Relaxed point defects in Ga2GeMgP4 (I-4)

Each is one defect in a periodic cell, named by the atoms that it adds and removes. Nearby atoms may have rearranged, and its site needn't be the most stable one. Unless it was free, the lattice is the bulk crystal's, which may come from another functional.

Mg in place of one P atom (Ga12Ge6Mg7P23, charge +3), loosely relaxed in r2SCAN:
48
Lattice="2.7599 -8.2797 -5.5482 2.7599 8.2797 -5.5482 8.2797 -2.7599 5.5482" pbc="T T T"
Ga 5.564 -2.798 -8.315
Ga 5.249 2.977 -7.866
P 6.831 -1.354 -6.959
P 4.342 -4.167 -6.788
P 4.15 1.324 -6.808
Ga 8.311 -2.718 -5.611
Ga 2.889 -2.698 -5.531
Ge 5.565 -0.021 -5.496
Ge 10.939 -0.047 -5.546
Ga 8.328 2.714 -5.501
Ge 5.545 5.519 -5.456
Ge 5.745 -5.619 -5.398
Mg 3.141 -5.925 -5.286
P 7.058 -4.162 -4.183
P 9.598 -1.323 -4.189
P 6.962 1.302 -4.185
P 4.113 4.185 -4.191
P 12.354 -4.355 -4.139
P 4.172 -1.313 -4.131
Mg 5.444 -8.111 -2.914
Ga 8.358 -5.508 -2.766
Mg 5.59 -2.79 -2.764
Mg 11.005 -2.777 -2.792
Ga 8.276 -0.012 -2.76
Ga 2.841 0.059 -2.774
Mg 5.567 2.776 -2.783
P 6.988 -6.845 -1.383
P 9.599 1.332 -1.358
P 9.636 -9.727 -1.294
P 9.654 -4.222 -1.299
P 4.132 -4.135 -1.257
P 7.035 -1.392 -1.325
P 1.554 -1.331 -1.321
P 4.178 1.322 -1.329
P 7.006 4.199 -1.349
Ga 10.75 5.004 -0.228
Ge 8.347 -2.785 0.007
Ga 5.584 -0.067 -0.016
Ga 10.992 0.009 0.043
Ge 8.214 2.673 -0.031
P 9.786 -7.064 1.327
P 6.921 -4.084 1.344
P 9.723 -1.476 1.379
P 4.18 -1.395 1.377
P 6.859 1.397 1.358
Ga 5.522 -2.803 2.717
Mg 8.356 0.037 2.737
Mg 8.329 -5.527 2.789

Mg in place of one P atom (Ga12Ge6Mg7P23, charge -1), loosely relaxed in r2SCAN:
48
Lattice="2.7599 -8.2797 -5.5482 2.7599 8.2797 -5.5482 8.2797 -2.7599 5.5482" pbc="T T T"
Ga 5.506 -2.782 -8.298
Ga 5.824 2.433 -8.006
P 6.835 -1.315 -6.995
P 4.328 -4.181 -6.79
P 4.147 1.379 -6.775
Ga 8.331 -2.659 -5.636
Ga 2.833 -2.781 -5.49
Ge 5.51 -0.044 -5.516
Ga 2.729 2.751 -5.479
Ge 5.529 5.55 -5.491
Ge 5.771 -5.656 -5.386
Ga 2.885 8.059 -5.352
Mg 3.221 -5.987 -5.124
P 12.384 -4.324 -4.193
P 7.089 -4.11 -4.242
P 9.657 -1.288 -4.226
P 6.968 1.281 -4.215
P 4.095 4.213 -4.174
P 4.152 -1.351 -4.118
Mg 4.993 -7.798 -3.186
Ga 8.321 -5.491 -2.789
Mg 11.064 -2.764 -2.79
Ga 8.276 -0.038 -2.777
Mg 11.081 2.663 -2.791
Mg 5.584 2.775 -2.827
Mg 5.561 -2.862 -2.745
Ga 2.797 -0.023 -2.708
P 6.889 -6.848 -1.473
P 1.462 -1.439 -1.376
P 4.215 1.317 -1.398
P 7 4.202 -1.373
P 9.619 -9.74 -1.293
P 9.654 -4.219 -1.303
P 7.011 -1.415 -1.318
P 9.579 1.304 -1.341
P 4.069 -4.15 -1.23
Ge 8.239 -8.254 -0.083
Ga 5.565 -5.517 0.004
Ge 8.334 -2.799 0.037
Ga 5.53 -0.066 0.002
Ge 8.244 2.707 -0.013
P 6.856 1.401 1.342
P 9.8 -7.116 1.366
P 6.885 -4.064 1.388
P 9.709 -1.486 1.421
P 4.042 -1.286 1.427
Ga 5.49 -2.675 2.744
Mg 8.3 0.011 2.794

Mg in place of one P atom (Ga12Ge6Mg7P23, charge -3), loosely relaxed in r2SCAN:
48
Lattice="2.7599 -8.2797 -5.5482 2.7599 8.2797 -5.5482 8.2797 -2.7599 5.5482" pbc="T T T"
Ga 5.488 -2.8 -8.267
Ga 5.809 2.552 -8.045
P 6.835 -1.288 -7.029
P 4.294 -4.189 -6.785
P 4.159 1.404 -6.788
Ga 8.354 -2.596 -5.651
Ga 2.811 -2.796 -5.472
Ge 5.524 -0.023 -5.529
Ga 2.734 2.734 -5.464
Ge 5.552 5.538 -5.45
Ga 2.992 7.945 -5.415
Ge 5.725 -5.637 -5.341
Mg 3.142 -6.07 -5.086
P 7.086 -4.04 -4.3
P 9.701 -1.225 -4.281
P 12.422 -4.331 -4.186
P 6.97 1.293 -4.204
P 4.172 -1.345 -4.134
P 4.094 4.206 -4.147
Mg 4.914 -7.758 -3.268
Ga 8.225 -5.433 -2.797
Mg 11.065 -2.724 -2.839
Ga 8.295 -0.068 -2.799
Mg 11.11 2.589 -2.807
Mg 5.574 2.757 -2.791
Mg 5.564 -2.88 -2.724
Ga 2.805 -0.043 -2.705
P 6.604 -6.648 -1.668
P 1.53 -1.538 -1.398
P 4.187 1.309 -1.357
P 7.013 4.192 -1.361
P 9.657 -4.208 -1.327
P 7.007 -1.41 -1.296
P 9.571 1.29 -1.322
P 9.775 -9.912 -1.175
P 4.092 -4.121 -1.161
Ge 8.279 -8.159 -0.318
Ga 5.555 -5.484 -0.007
Ge 8.339 -2.818 0.042
Ga 5.516 -0.069 0.048
Ge 8.244 2.694 0.03
P 9.837 -7.126 1.369
P 6.919 -4.11 1.399
P 9.696 -1.488 1.442
P 6.825 1.403 1.404
P 4.065 -1.303 1.504
Ga 5.594 -2.697 2.8
Mg 8.241 -0.052 2.864

Mg in place of one P atom (Ga12Ge6Mg7P23, charge +2, atomic moments summing to 0.5 μB), loosely relaxed in r2SCAN:
48
Lattice="2.7599 -8.2797 -5.5482 2.7599 8.2797 -5.5482 8.2797 -2.7599 5.5482" pbc="T T T"
Ga 5.567 -2.782 -8.3
Ga 5.431 2.708 -8.031
P 6.843 -1.33 -6.961
P 4.349 -4.16 -6.785
P 4.131 1.332 -6.774
Ga 8.32 -2.688 -5.608
Ge 10.962 -0.017 -5.551
Ga 2.873 -2.728 -5.506
Ge 5.54 -0.034 -5.495
Ga 8.321 2.715 -5.528
Ge 5.542 5.501 -5.485
Ge 5.787 -5.612 -5.427
Mg 3.19 -5.944 -5.221
P 7.078 -4.141 -4.195
P 9.624 -1.312 -4.187
P 6.967 1.288 -4.196
P 4.109 4.196 -4.184
P 12.354 -4.346 -4.13
P 4.169 -1.335 -4.114
Mg 5.259 -7.969 -3.015
Ga 8.347 -5.504 -2.765
Mg 11.01 -2.776 -2.763
Ga 2.837 0.045 -2.76
Ga 8.279 -0.017 -2.756
Mg 5.594 2.787 -2.807
Mg 5.586 -2.819 -2.745
P 6.96 -6.863 -1.419
P 4.219 1.323 -1.368
P 9.644 -9.71 -1.293
P 4.101 -4.19 -1.296
P 9.648 -4.233 -1.284
P 7.032 -1.401 -1.313
P 1.534 -1.333 -1.317
P 9.598 1.326 -1.342
P 7.006 4.212 -1.345
Ga 10.785 5.074 -0.154
Ge 8.34 -2.796 0.028
Ga 5.573 -0.064 -0.007
Ge 8.223 2.685 -0.027
Ga 11.004 0.006 0.06
P 9.775 -7.054 1.354
P 6.893 -4.082 1.358
P 9.717 -1.479 1.397
P 4.116 -1.358 1.377
P 6.863 1.405 1.361
Ga 5.502 -2.76 2.721
Mg 8.322 -5.536 2.798
Mg 8.361 0.047 2.756

Mg in place of one P atom (Ga12Ge6Mg7P23, charge -2, atomic moments summing to 0.5 μB), loosely relaxed in r2SCAN:
48
Lattice="2.7599 -8.2797 -5.5482 2.7599 8.2797 -5.5482 8.2797 -2.7599 5.5482" pbc="T T T"
Ga 5.5 -2.792 -8.283
Ga 5.818 2.5 -8.039
P 6.836 -1.301 -7.012
P 4.312 -4.187 -6.782
P 4.162 1.397 -6.787
Ga 8.333 -2.638 -5.641
Ga 2.822 -2.794 -5.478
Ge 5.516 -0.033 -5.524
Ga 2.736 2.743 -5.476
Ge 5.541 5.546 -5.479
Ge 5.759 -5.668 -5.354
Ga 2.927 8.012 -5.384
Mg 3.185 -6.018 -5.122
P 7.084 -4.086 -4.263
P 12.402 -4.327 -4.188
P 9.671 -1.277 -4.239
P 6.975 1.286 -4.216
P 4.097 4.211 -4.164
P 4.16 -1.347 -4.126
Mg 4.954 -7.769 -3.231
Ga 8.275 -5.468 -2.79
Mg 11.068 -2.752 -2.801
Ga 8.287 -0.052 -2.786
Mg 11.095 2.634 -2.798
Mg 5.585 2.767 -2.817
Mg 5.563 -2.865 -2.736
Ga 2.802 -0.029 -2.707
P 6.756 -6.77 -1.565
P 1.49 -1.477 -1.385
P 4.21 1.312 -1.381
P 7.004 4.199 -1.369
P 9.656 -4.218 -1.309
P 7.012 -1.411 -1.306
P 9.578 1.298 -1.333
P 9.679 -9.801 -1.238
P 4.083 -4.133 -1.201
Ge 8.244 -8.214 -0.16
Ga 5.558 -5.5 -0.016
Ge 8.335 -2.81 0.041
Ga 5.522 -0.072 0.026
Ge 8.245 2.704 0.004
P 9.823 -7.125 1.382
P 6.896 -4.086 1.392
P 9.705 -1.484 1.428
P 6.84 1.406 1.367
P 4.049 -1.299 1.464
Ga 5.537 -2.682 2.768
Mg 8.276 -0.012 2.82

Mg in place of one Ge atom (Ga12Ge5Mg7P24, charge -2), relaxed in r2SCAN:
48
Lattice="2.7599 -8.2797 -5.5482 2.7599 8.2797 -5.5482 8.2797 -2.7599 5.5482" pbc="T T T"
Ga 5.493 -0.009 -11.04
Ga 5.591 -2.808 -8.321
Mg 8.264 -0.035 -8.311
Ga 5.456 2.804 -8.326
P 4.15 1.5 -6.966
P 4.203 -4.11 -6.897
P 6.898 -1.521 -6.95
Ge 5.498 -5.538 -5.552
Ga 8.279 -2.768 -5.595
Mg 5.521 -0.003 -5.553
Ga 2.797 2.756 -5.591
Ge 11.008 -0.012 -5.547
Ga 8.283 2.77 -5.492
Ge 5.529 5.503 -5.536
P 4.081 -6.816 -4.168
P 6.923 -4.218 -4.218
P 3.995 -1.383 -4.152
P 9.601 -1.324 -4.214
P 4.129 4.161 -4.208
P 12.459 -4.241 -4.144
P 7.028 1.38 -4.142
Ga 8.255 -5.519 -2.784
Mg 5.483 -2.754 -2.798
Mg 11.041 -2.718 -2.776
Ga 2.711 -0.064 -2.781
Ga 8.317 0.065 -2.785
Mg 5.569 2.742 -2.759
P 9.573 -4.163 -1.373
P 6.987 -1.32 -1.391
P 4.039 1.325 -1.367
P 9.58 -9.703 -1.33
P 6.956 -6.858 -1.348
P 4.079 -4.179 -1.335
P 1.415 -1.344 -1.287
P 9.616 1.354 -1.306
P 7.003 4.167 -1.316
Ga 11.014 -5.508 0.012
Ge 8.291 -2.724 -0.023
Ga 5.529 0 -0.035
Ge 8.308 2.757 0.01
P 9.661 -6.954 1.299
P 6.899 -4.029 1.335
P 4.196 -1.436 1.336
P 9.703 -1.435 1.336
P 6.86 1.451 1.344
Mg 8.282 -5.513 2.774
Ga 5.523 -2.764 2.771
Mg 8.277 -0.011 2.773

Mg in place of one Ge atom (Ga12Ge5Mg7P24, charge -1, atomic moments summing to 0.5 μB), relaxed in r2SCAN:
48
Lattice="2.7599 -8.2797 -5.5482 2.7599 8.2797 -5.5482 8.2797 -2.7599 5.5482" pbc="T T T"
Ga 5.498 -0.006 -11.041
Ga 5.578 -2.821 -8.307
Mg 8.277 -0.007 -8.328
P 6.925 -1.525 -6.978
P 4.127 1.521 -7.004
P 4.198 -4.114 -6.894
Ge 5.5 -5.536 -5.557
Ga 8.267 -2.788 -5.575
Mg 5.492 -0.004 -5.575
Ge 11.019 0.002 -5.55
Ga 2.793 2.751 -5.575
Ge 5.531 5.505 -5.535
P 4.081 -6.808 -4.176
P 6.914 -4.218 -4.211
P 3.99 -1.376 -4.166
P 9.573 -1.29 -4.228
P 7.069 1.345 -4.187
P 4.142 4.149 -4.204
P 12.465 -4.242 -4.148
Ga 2.709 -5.457 -2.792
Ga 8.262 -5.515 -2.788
Mg 5.475 -2.743 -2.796
Mg 11.023 -2.734 -2.787
Ga 2.706 -0.071 -2.772
Mg 5.565 2.702 -2.754
Ga 8.281 5.518 -2.77
Ga 8.319 0.068 -2.722
P 6.965 -6.851 -1.353
P 9.569 -4.16 -1.376
P 6.979 -1.324 -1.374
P 4.034 1.312 -1.363
P 9.574 -9.707 -1.32
P 4.081 -4.178 -1.33
P 1.414 -1.349 -1.279
P 9.625 1.368 -1.294
P 7.003 4.147 -1.329
Ga 5.556 -5.484 0.042
Ga 11.008 -5.506 0.005
Ge 8.297 -2.725 -0.019
Ga 5.523 0.002 -0.024
Ge 8.305 2.752 0.029
P 9.66 -6.943 1.299
P 6.904 -4.021 1.345
P 4.196 -1.445 1.341
P 9.704 -1.436 1.339
P 6.858 1.446 1.348
Mg 8.288 -5.508 2.776
Mg 8.272 -0.018 2.779

Ga in place of one P atom (Ga13Ge6Mg6P23, charge -2), relaxed in r2SCAN:
48
Lattice="2.7599 -8.2797 -5.5482 2.7599 8.2797 -5.5482 8.2797 -2.7599 5.5482" pbc="T T T"
Ga 5.481 -2.707 -8.348
Mg 8.356 -0.065 -8.283
Ga 5.514 2.753 -8.329
P 4.249 -4.068 -6.916
P 6.828 -1.416 -6.883
P 4.176 1.455 -6.851
Ga 2.785 -2.77 -5.563
Ge 5.52 0.02 -5.56
Ga 2.806 -8.26 -5.536
Ge 5.501 -5.569 -5.504
Ga 8.291 -2.744 -5.541
P 12.432 -4.207 -4.265
P 6.97 -4.196 -4.236
P 4.116 -1.3 -4.204
P 9.65 -1.283 -4.215
P 6.949 1.324 -4.214
P 4.088 4.248 -4.193
Ga 4.126 -6.898 -4.093
Ga 8.264 -5.506 -2.8
Mg 5.51 -2.811 -2.793
Mg 11.072 -2.744 -2.792
Ga 2.767 -0.01 -2.765
Ga 8.276 -0.012 -2.791
Mg 11.02 2.744 -2.779
Mg 5.518 2.774 -2.802
P 9.569 -9.704 -1.363
P 6.986 -6.859 -1.356
P 9.604 -4.173 -1.364
P 1.445 -1.372 -1.383
P 6.966 -1.363 -1.362
P 4.094 1.352 -1.378
P 6.973 4.184 -1.363
P 4.025 -4.173 -1.33
P 9.564 1.332 -1.337
Ge 8.327 -8.248 -0.011
Ga 5.517 -5.512 -0.047
Ge 8.291 -2.77 -0.012
Ge 2.759 -2.739 -0.014
Ga 5.502 -0.003 -0.023
Ga 11.015 0 0.043
Ge 8.251 2.747 0.006
P 6.869 -4.082 1.328
P 4.198 -1.472 1.338
P 6.848 1.426 1.344
P 9.69 -6.926 1.354
P 9.669 -1.458 1.379
Ga 5.532 -2.758 2.746
Mg 8.279 0.018 2.818

Ga in place of one P atom (Ga13Ge6Mg6P23, charge -1, atomic moments summing to 0.5 μB), relaxed in r2SCAN:
48
Lattice="2.7599 -8.2797 -5.5482 2.7599 8.2797 -5.5482 8.2797 -2.7599 5.5482" pbc="T T T"
Ga 5.49 -2.719 -8.36
Mg 8.294 0.013 -8.248
Ga 5.55 2.723 -8.201
P 4.259 -4.078 -6.922
P 6.807 -1.406 -6.887
P 4.17 1.425 -6.829
Ge 5.566 -5.52 -5.555
Ga 2.799 -2.781 -5.55
Ga 8.302 -2.735 -5.556
Ge 5.506 -0.001 -5.53
Ga 4.019 -6.807 -4.252
P 12.417 -4.223 -4.26
P 6.988 -4.18 -4.233
P 4.113 -1.32 -4.18
P 9.644 -1.287 -4.213
P 6.952 1.309 -4.212
P 4.093 4.244 -4.198
Ga 8.296 -5.498 -2.8
Mg 5.525 -2.809 -2.784
Mg 11.066 -2.75 -2.792
Ga 2.761 -0.009 -2.766
Ga 8.273 -0.015 -2.781
Mg 11.04 2.707 -2.809
Mg 5.528 2.773 -2.816
P 9.561 -9.711 -1.382
P 1.44 -1.392 -1.401
P 4.109 1.348 -1.395
P 6.965 4.186 -1.371
P 7.005 -6.831 -1.337
P 4.054 -4.154 -1.296
P 9.619 -4.181 -1.344
P 6.974 -1.37 -1.349
P 9.571 1.328 -1.344
Ge 8.319 -8.275 -0.01
Ga 5.531 -5.503 -0.003
Ge 8.298 -2.77 -0.001
Ge 2.746 -2.73 -0.003
Ga 5.511 0 -0.024
Ga 11.012 0.006 0.043
Ge 8.249 2.745 -0.015
Ga 11.03 5.471 -0.041
P 4.146 -1.412 1.345
P 6.857 1.429 1.337
P 9.747 -7.004 1.354
P 6.87 -4.063 1.353
P 9.678 -1.455 1.377
Ga 5.494 -2.736 2.737
Mg 8.281 0.012 2.806

Ge in place of one Mg atom (Ga12Ge7Mg5P24, charge +2), loosely relaxed in r2SCAN:
48
Lattice="2.7599 -8.2797 -5.5482 2.7599 8.2797 -5.5482 8.2797 -2.7599 5.5482" pbc="T T T"
Ga 5.487 -2.749 -8.267
P 4.182 -4.116 -6.903
P 6.804 -1.364 -6.882
P 4.21 1.425 -6.911
Ge 5.516 -5.475 -5.563
Ga 8.213 -2.738 -5.552
Ge 5.45 0.011 -5.538
Ge 11.02 0 -5.542
Ga 2.764 2.705 -5.532
P 4.123 -6.828 -4.235
P 6.933 -4.209 -4.213
P 12.47 -4.232 -4.23
P 4.098 -1.34 -4.21
P 9.582 -1.296 -4.216
P 6.894 1.371 -4.118
P 4.158 4.171 -4.115
Mg 5.516 -8.261 -2.781
Ga 2.775 -5.514 -2.801
Ga 8.255 -5.516 -2.766
Mg 5.53 -2.759 -2.776
Mg 11.031 -2.766 -2.803
Ga 2.774 -0.021 -2.827
Ge 5.524 2.76 -2.772
Ga 8.295 -0.007 -2.713
P 9.585 -4.181 -1.36
P 4.126 1.388 -1.426
P 6.913 4.133 -1.419
P 9.529 -9.743 -1.325
P 6.95 -6.862 -1.325
P 4.083 -4.186 -1.347
P 6.984 -1.359 -1.337
P 1.497 -1.332 -1.319
P 9.631 1.343 -1.321
Ga 5.543 -5.468 0.008
Ga 11.008 -5.532 -0.011
Ge 2.827 -2.76 -0.004
Ge 8.297 -2.777 -0.006
Ga 0.006 0.001 -0.011
Ga 5.584 0.004 -0.007
Ge 8.283 2.706 0.007
P 9.687 -6.981 1.345
P 4.182 -1.413 1.328
P 6.886 -4.066 1.362
P 9.686 -1.464 1.359
P 6.858 1.448 1.366
Ga 5.514 -2.75 2.708
Mg 8.318 -5.506 2.786
Mg 8.243 -0.048 2.792

Ga in place of one Mg atom (Ga25Ge12Mg11P48, charge +1), relaxed in r2SCAN:
96
Lattice="-8.2797 -8.2797 -5.5482 8.2797 -8.2797 -5.5482 5.5198 -5.5198 11.0963" pbc="T T T"
P 1.36 -15.112 -9.75
Ga 0.006 -13.809 -8.329
P -1.32 -15.145 -6.902
P 1.311 -12.461 -6.899
Ge 5.533 -11.029 -5.557
Ga 2.76 -13.769 -5.537
Ge -5.507 -11.04 -5.539
Ge 0.031 -11.049 -5.536
Ga -8.269 -8.28 -5.549
Ga -2.747 -8.281 -5.542
P 4.078 -17.835 -4.197
P 4.122 -12.341 -4.203
P -4.073 -9.749 -4.196
P 1.421 -9.716 -4.207
P 6.936 -9.72 -4.202
P -1.416 -6.81 -4.201
P 4.107 -6.83 -4.207
P 1.362 -15.189 -4.138
P -1.363 -12.404 -4.134
Ga 0.003 -13.797 -2.77
Mg 5.531 -13.798 -2.773
Ga 2.75 -11.048 -2.809
Ga 8.276 -11.018 -2.765
Mg -5.502 -8.289 -2.777
Mg 0.001 -8.262 -2.78
Mg 5.498 -8.299 -2.771
Ga -2.768 -5.507 -2.766
Ga 2.78 -5.51 -2.777
Ga 2.744 -16.544 -2.745
Ga -2.75 -11.048 -2.746
P 1.458 -17.922 -1.35
P -1.394 -15.162 -1.413
P 1.394 -12.424 -1.413
P -1.463 -9.67 -1.351
P 1.455 -6.849 -1.357
P -1.444 -4.17 -1.351
P 4.078 -15.22 -1.348
P -4.083 -12.37 -1.345
P 6.98 -12.383 -1.349
P 4.041 -9.727 -1.349
P 9.584 -9.665 -1.329
P -4.085 -6.854 -1.335
P 4.09 -4.176 -1.331
Ge 2.776 -19.332 0.003
Ga 0.031 -16.56 -0.016
Ga 5.535 -16.568 0.001
Ge -2.746 -13.76 -0.014
Ge 2.748 -13.829 -0.014
Ge 8.284 -13.805 -0.004
Ga 5.512 -11.06 -0.008
Ga -0.032 -11.029 -0.015
Ga 11.023 -11.025 0.013
Ge -2.768 -8.257 0.012
Ge 2.747 -8.285 -0.016
Ge 8.245 -8.268 0.013
Ga 0.005 -5.511 0.001
Ga 5.522 -5.547 0.012
P 4.185 -18.015 1.344
P 1.341 -15.11 1.349
P 6.866 -15.108 1.347
P 4.15 -12.503 1.335
P 9.699 -12.5 1.346
P 1.346 -9.606 1.33
P 6.855 -9.602 1.345
P 4.162 -6.982 1.343
P -1.34 -12.477 1.35
P -1.333 -6.968 1.35
P 1.345 -4.053 1.356
Ga 5.532 -8.269 2.747
Mg 2.767 -16.568 2.771
Mg 8.286 -16.557 2.771
Ga 0.006 -13.791 2.781
Ga 5.509 -13.817 2.773
Ga 11.063 -13.801 2.761
Mg 8.279 -11.053 2.771
Mg -2.777 -11.021 2.768
Mg 2.775 -11.025 2.78
Ga 0.004 -8.293 2.768
Mg 2.755 -5.518 2.772
P 4.212 -15.169 4.22
P -1.292 -15.143 4.205
P 9.744 -15.142 4.187
P 1.325 -12.455 4.202
P 6.815 -12.458 4.191
P 12.36 -12.46 4.196
P -1.304 -9.632 4.195
P 4.24 -9.597 4.195
P 1.31 -6.941 4.191
Ga 8.289 -13.793 5.526
Ge 0.011 -11.038 5.546
Ge 5.529 -11.03 5.545
Ga 2.769 -8.273 5.537
P 1.424 -9.721 6.888
P 6.951 -9.715 6.881
P 4.137 -6.826 6.87
Mg 5.534 -8.275 8.323

Ge in place of one Ga atom (Ga23Ge13Mg12P48, charge +1), relaxed in r2SCAN:
96
Lattice="-8.2797 -8.2797 -5.5482 8.2797 -8.2797 -5.5482 5.5198 -5.5198 11.0963" pbc="T T T"
P 1.345 -15.104 -9.733
Ge 0.005 -13.794 -8.321
P -1.308 -15.135 -6.914
P 1.317 -12.455 -6.913
Ge -0.026 -11.025 -5.551
Ge 5.523 -11.044 -5.553
Ge 0.035 -16.565 -5.549
Ga -2.778 -13.763 -5.546
Ga 2.781 -13.833 -5.545
Ge -5.524 -11.032 -5.542
Ga -2.759 -8.27 -5.542
Ga 8.247 -8.292 -5.549
P 4.11 -17.865 -4.204
P 1.419 -15.248 -4.195
P 4.097 -12.351 -4.215
P -1.415 -12.343 -4.202
P -4.103 -9.726 -4.204
P 1.421 -9.741 -4.223
P 6.934 -9.742 -4.193
P -1.406 -6.824 -4.206
P 4.094 -6.827 -4.195
Ga 2.774 -16.564 -2.769
Mg 0.003 -13.792 -2.769
Mg 5.514 -13.803 -2.774
Ga 8.285 -11.052 -2.774
Ga -2.762 -11.031 -2.767
Ga 2.764 -11.04 -2.779
Mg -5.502 -8.291 -2.754
Mg 0.006 -8.284 -2.787
Mg 5.507 -8.291 -2.794
Ga -2.743 -5.517 -2.775
Ga 2.748 -5.515 -2.773
P -4.065 -12.389 -1.354
P 1.459 -12.379 -1.351
P 6.969 -12.385 -1.35
P -1.44 -9.693 -1.354
P 4.072 -9.692 -1.351
P 9.597 -9.704 -1.353
P -4.052 -6.865 -1.356
P 1.45 -6.869 -1.352
P 4.057 -4.165 -1.355
P 1.464 -17.895 -1.33
P 4.069 -15.219 -1.331
P -1.443 -4.173 -1.348
Ga -0.003 -16.552 0.006
Ga 5.557 -16.536 -0.005
Ge -2.752 -13.794 -0.002
Ge 2.76 -13.791 0.006
Ge 8.29 -13.791 -0.005
Ga -5.506 -11.047 0.001
Ga 0.005 -11.039 -0.002
Ga 5.522 -11.039 -0.004
Ge -2.747 -8.282 -0.001
Ge 2.76 -8.28 -0.003
Ga 0.003 -5.523 -0.002
P -1.339 -12.487 1.346
P 9.698 -12.483 1.348
P 1.347 -9.586 1.347
P 6.871 -9.57 1.331
P -1.346 -6.968 1.347
P 4.19 -6.971 1.328
P 1.351 -4.072 1.345
P 4.182 -18.004 1.362
P 1.348 -15.104 1.351
P 6.873 -15.091 1.353
P 4.172 -12.48 1.35
Mg 2.749 -16.54 2.794
Mg 8.3 -16.542 2.752
Ga -0.002 -13.793 2.776
Ga 5.524 -13.779 2.772
Ga 11.041 -13.803 2.765
Mg -2.757 -11.039 2.769
Mg 2.752 -11.035 2.783
Mg 8.289 -11.023 2.772
Ga 0.007 -8.272 2.768
Ga 5.528 -8.273 2.771
Mg 2.77 -5.525 2.766
P -1.309 -15.125 4.217
P 4.211 -15.126 4.192
P 9.736 -15.142 4.202
P 1.295 -12.452 4.217
P 12.349 -12.453 4.2
P 6.834 -12.438 4.195
P -1.309 -9.619 4.197
P 4.215 -9.619 4.192
P 1.314 -6.934 4.197
P 6.833 -6.931 4.196
Ga 8.279 -13.795 5.534
Ge 11.028 -11.063 5.549
Ge 0.014 -11.004 5.547
Ge 5.523 -11.027 5.547
Ga 2.774 -8.27 5.54
P 1.432 -9.724 6.897
P 6.935 -9.721 6.898
P 4.115 -6.824 6.894
Mg 5.525 -8.268 8.33

Mg in place of one Ga atom (Ga23Ge12Mg13P48, charge -1), relaxed in r2SCAN:
96
Lattice="-8.2797 -8.2797 -5.5482 8.2797 -8.2797 -5.5482 5.5198 -5.5198 11.0963" pbc="T T T"
Mg -0.001 -16.551 -11.09
P 1.425 -15.008 -9.701
Ga 0.02 -13.77 -8.329
P -1.292 -15.152 -6.916
P 1.291 -12.429 -6.881
Ga -2.731 -13.824 -5.556
Ga 2.728 -13.816 -5.563
Ge -5.482 -11.066 -5.579
Ge 5.488 -11.066 -5.513
Ge -0.003 -11.021 -5.534
Ga -2.768 -8.27 -5.543
Ga 2.763 -8.282 -5.549
P 4.104 -17.859 -4.208
P 1.401 -15.263 -4.211
P 4.051 -12.383 -4.21
P -1.413 -12.345 -4.193
P 6.858 -9.815 -4.153
P -4.098 -9.739 -4.203
P 1.409 -9.714 -4.186
P -1.415 -6.821 -4.197
P 4.096 -6.818 -4.212
Ga 2.753 -16.557 -2.775
Mg 0.002 -13.801 -2.774
Mg 5.513 -13.795 -2.794
Ga 8.248 -11.065 -2.777
Ga -2.758 -11.033 -2.768
Ga 2.758 -11.035 -2.774
Mg -5.524 -8.275 -2.787
Mg -0.006 -8.269 -2.761
Mg 5.513 -8.284 -2.788
Ga -2.757 -5.507 -2.769
Ga 2.766 -5.517 -2.778
P 4.08 -15.213 -1.364
P 9.58 -9.708 -1.365
P -4.073 -6.868 -1.358
P 1.401 -17.852 -1.346
P -4.073 -12.374 -1.344
P 1.449 -12.378 -1.349
P 6.96 -12.41 -1.342
P -1.447 -9.692 -1.336
P 4.063 -9.684 -1.346
P 1.45 -6.855 -1.346
P -1.458 -4.17 -1.337
P 4.111 -4.216 -1.347
Ga 5.515 -16.57 -0.004
Ga -0.025 -16.527 0.011
Ge -2.763 -13.775 0.016
Ge 2.772 -13.797 -0.016
Ge 8.261 -13.815 0.001
Ga 0.001 -11.042 0.016
Ga 5.52 -11.038 -0.009
Ga 11.025 -11.038 0
Ge -2.763 -8.264 0.001
Ge 2.756 -8.275 0.004
Ge 8.279 -8.292 -0.017
Ga 0.004 -5.508 0.002
P 4.158 -18.004 1.336
P 1.366 -15.091 1.333
P 4.181 -12.492 1.342
P 9.663 -12.499 1.332
P 6.86 -9.587 1.34
P -1.334 -6.968 1.348
P 1.356 -4.065 1.342
P 6.856 -15.126 1.354
P -1.337 -12.487 1.369
P 1.347 -9.581 1.357
P 4.181 -6.971 1.351
Mg 2.758 -16.558 2.772
Mg 8.283 -16.563 2.784
Ga 0.026 -13.815 2.781
Ga 5.52 -13.804 2.775
Ga 11.012 -13.764 2.784
Mg -2.776 -11.03 2.785
Mg 2.763 -11.042 2.777
Mg 8.277 -11.031 2.772
Ga 0.001 -8.277 2.785
Ga 5.524 -8.278 2.778
Mg 2.761 -5.511 2.772
P -1.22 -15.211 4.159
P 9.724 -15.15 4.208
P 4.202 -15.137 4.206
P 6.829 -12.457 4.193
P 1.314 -12.437 4.21
P 12.258 -12.372 4.159
P -1.301 -9.622 4.203
P 4.213 -9.619 4.2
P 1.317 -6.93 4.201
P 6.812 -6.911 4.206
Ge 5.525 -11.039 5.546
Ge 10.997 -11.002 5.515
Ge 0.035 -10.996 5.581
Ga 2.793 -8.245 5.558
P 1.462 -9.682 6.894
P 6.922 -9.727 6.899
P 4.111 -6.794 6.918
Mg 5.525 -8.272 8.339
